Relaxed surfaces of Cu2ZnGeTe4 (Pmn21)

Miller indices refer to the conventional cell with roughly a = 8.5 Å, b = 7.3 Å, c = 7.0 Å. A slab's termination, or an adsorbate's site, needn't be the most stable one. Unless it was free, the lattice is the bulk crystal's, which may come from another functional.

A (010) slab (8 Cu, 4 Ge, 16 Te and 4 Zn atoms), relaxed in r2SCAN:
32
Lattice="6.9939 0 0 0 8.4803 0 0 0 26.6163" pbc="T T F"
Te 6.146 2.09 7.054
Te 6.146 6.391 7.054
Cu 3.794 2.15 7.839
Cu 3.794 6.331 7.839
Te 2.609 0 8.254
Ge 6.952 0 8.422
Te 2.566 4.24 8.417
Zn 6.855 4.24 8.454
Zn 3.474 0 10.759
Te 6.123 0 10.911
Ge 3.473 4.24 10.886
Te 6.11 4.24 10.976
Cu 0.002 2.111 12.05
Cu 0.002 6.369 12.05
Te 2.565 2.116 12.156
Te 2.565 6.364 12.156
Te 6.062 2.124 14.46
Te 6.062 6.357 14.46
Cu 3.499 2.129 14.566
Cu 3.499 6.351 14.566
Te 2.613 0 15.64
Ge 6.97 0 15.73
Te 2.626 4.24 15.706
Zn 6.971 4.24 15.857
Zn 3.358 0 18.163
Te 6.063 0 18.199
Ge 3.455 4.24 18.195
Te 6.106 4.24 18.362
Cu 0.298 2.091 18.777
Cu 0.298 6.39 18.777
Te 2.649 2.15 19.563
Te 2.649 6.33 19.563

A (110) slab (8 Cu, 4 Ge, 16 Te and 4 Zn atoms), relaxed in r2SCAN:
32
Lattice="6.9939 0 0 0 11.2114 0 0 0 24.5023" pbc="T T F"
Te 2.646 0.114 7.086
Te 6.067 8.676 7.628
Zn 0.244 10.946 7.941
Cu 3.695 9.313 8.136
Te 2.693 4.064 8.442
Te 6.079 1.796 8.956
Ge 3.425 1.667 9.053
Cu 0.346 3.961 9.195
Te 2.586 7.863 9.834
Ge 6.947 8.013 10.007
Cu 3.386 5.494 10.428
Te 5.979 5.612 10.457
Cu 6.99 0.848 11.168
Te 2.547 0.849 11.408
Zn 3.441 9.551 11.665
Te 6.092 9.724 11.795
Te 2.595 4.694 12.708
Zn 6.938 4.867 12.838
Te 6.044 2.358 13.094
Cu 3.493 2.359 13.335
Te 2.482 8.807 14.045
Cu 6.883 8.925 14.074
Ge 3.45 6.406 14.495
Te 6.083 6.556 14.668
Cu 3.843 10.458 15.308
Ge 6.922 1.54 15.449
Te 2.582 1.411 15.546
Te 6.19 10.354 16.06
Cu 0.198 5.106 16.367
Zn 3.741 3.472 16.561
Te 2.57 5.743 16.875
Te 6.143 3.093 17.417

A (100) slab (8 Cu, 4 Ge, 16 Te and 4 Zn atoms), relaxed in r2SCAN with the first 16 atoms held:
32
Lattice="6.9939 0 0 0 7.3335 0 0 0 29.1123" pbc="T T F"
Te 6.099 1.155 11.37
Cu 3.535 1.252 11.39
Cu 0.038 6.081 11.373
Te 2.602 6.178 11.394
Te 2.662 2.396 13.502
Zn 0.005 2.51 13.502
Ge 3.508 4.874 13.502
Te 6.147 4.999 13.502
Te 6.099 1.155 15.634
Cu 3.535 1.252 15.614
Cu 0.038 6.081 15.63
Te 2.602 6.178 15.61
Te 2.65 2.335 17.742
Ge 0.011 2.459 17.742
Zn 3.502 4.824 17.742
Te 6.159 4.937 17.742
Te 2.657 5.904 6.896
Te 6.024 1.219 7.158
Cu 0.379 6.529 7.682
Cu 3.628 0.672 7.755
Zn 3.468 4.936 9.125
Ge 6.991 2.436 9.234
Te 6.17 4.943 9.25
Te 2.658 2.39 9.29
Te 6.095 1.123 19.818
Cu 3.519 1.213 19.871
Cu 0.067 6.016 19.912
Te 2.621 6.131 19.865
Zn 0.325 2.877 21.38
Te 2.745 2.353 22.03
Ge 3.46 4.923 22.148
Te 6.135 5.029 22.094

A (120) slab (16 Cu, 8 Ge, 32 Te and 8 Zn atoms), relaxed in r2SCAN with the first 24 atoms held:
64
Lattice="6.9939 0 0 0 18.4782 0 0 0 27.2843" pbc="T T F"
Zn 3.502 17.482 11.334
Te 6.159 17.527 11.438
Cu 0.038 1.441 11.65
Te 2.602 1.498 11.731
Te 6.099 6.307 12.169
Cu 3.535 6.327 12.266
Te 2.65 8.711 12.415
Ge 0.011 8.76 12.529
Ge 3.508 13.61 13.063
Te 6.147 13.66 13.177
Cu 0.038 16.043 13.326
Te 2.602 16.063 13.423
Te 6.099 2.394 13.861
Cu 3.535 2.451 13.942
Te 2.662 4.843 14.154
Zn 0.005 4.888 14.258
Zn 3.502 9.698 14.7
Te 6.159 9.743 14.803
Cu 0.038 12.135 15.015
Te 2.602 12.193 15.097
Te 6.099 17.002 15.535
Cu 3.535 17.022 15.632
Te 2.65 0.927 15.781
Ge 0.011 0.976 15.895
Te 6.123 17.924 7.193
Te 2.669 2.136 7.402
Te 6.155 6.625 7.665
Cu 3.75 18.398 7.85
Zn 0.268 1.541 8.187
Te 2.517 9.369 8.214
Zn 3.844 7.23 8.514
Te 6.148 14.02 8.738
Cu 0.218 8.542 8.826
Te 2.645 16.474 9.012
Ge 6.984 16.451 9.191
Cu 3.786 14.303 9.479
Ge 3.505 2.986 9.729
Cu 6.972 5.603 9.828
Te 6.148 3.119 9.9
Te 2.566 5.419 10.065
Cu 3.501 10.088 10.429
Te 6.073 10.132 10.479
Te 2.657 12.518 10.817
Zn 6.974 12.67 10.865
Ge 3.493 5.763 16.47
Te 6.138 5.901 16.55
Te 2.565 8.236 16.746
Cu 6.981 8.318 16.765
Te 6.067 13.216 17.177
Cu 3.501 13.151 17.337
Te 2.736 15.586 17.564
Zn 0.113 15.707 17.711
Cu 0.285 4.097 17.837
Zn 3.392 1.882 18.112
Te 6.097 1.906 18.173
Cu 3.804 9.652 18.388
Te 2.65 4.409 18.542
Ge 0.277 11.442 18.572
Te 6.166 9.231 19.049
Te 2.689 11.702 19.267
Cu 0.367 0.184 19.509
Ge 3.509 16.456 20
Te 6.184 16.499 20.002
Te 2.708 0.529 20.241
